Relaxed structures from a DFT study of the gas-phase ligand exchange NbCl5 + AlH(CH3)2 → NbHCl4 + Al(CH3)2Cl

They can include metastable forms and fragments. Learned potentials proposed many of the starting structures.

The products' complex (1 Al, 2 C, 5 Cl, 7 H and 1 Nb atoms, singlet), relaxed in ωB97X-D3(BJ):
16
pbc="F F F"
Nb -2.55 0.195 0.347
Cl -0.645 1.577 -0.627
Cl -3.904 -1.507 0.892
Cl -3.941 1.308 -1.012
Cl -0.607 -1.19 1.228
Cl -2.175 1.466 2.218
Al 0.899 -0.016 -0.047
C 1.277 -1.074 -1.628
H 1.85 -0.492 -2.37
H 0.355 -1.422 -2.121
H 1.876 -1.966 -1.379
C 2.155 0.816 1.174
H 2.818 0.071 1.645
H 1.628 1.351 1.981
H 2.799 1.546 0.655
H -1.834 -0.664 -0.955

An intermediate (1 Al, 2 C, 5 Cl, 7 H and 1 Nb atoms, singlet), relaxed in ωB97X-D3(BJ):
16
pbc="F F F"
Nb -0.808 1.57 1.534
Cl -1.225 3.699 0.942
Cl -2.789 0.832 0.652
Cl 1.444 1.952 1.706
Cl -0.212 -0.931 1.799
Cl -1.312 1.409 3.736
Al 0.27 -0.657 -0.379
C -1.063 -1.481 -1.525
H -0.747 -2.499 -1.809
H -1.187 -0.91 -2.461
H -2.051 -1.554 -1.046
C 2.185 -0.611 -0.698
H 2.541 -1.597 -1.041
H 2.438 0.116 -1.489
H 2.758 -0.337 0.201
H -0.242 0.998 -0.121

The reactants' complex (1 Al, 2 C, 5 Cl, 7 H and 1 Nb atoms, singlet), relaxed in ωB97X-D3(BJ):
16
pbc="F F F"
Nb -1.209 -1.028 1.246
Cl -1.633 1.202 1.576
Cl -3.394 -1.558 0.95
Cl 1.242 -0.48 1.772
Cl -0.437 -2.946 0.262
Cl -1.125 -1.686 3.417
Al 1.299 -0.055 -0.412
C -0.775 -0.207 -0.91
H -0.331 -0.74 -1.772
H -0.879 0.865 -1.125
H -1.807 -0.605 -0.934
C 1.687 1.828 -0.692
H 1.549 2.124 -1.746
H 1.039 2.471 -0.073
H 2.733 2.059 -0.425
H 2.043 -1.246 -1.134
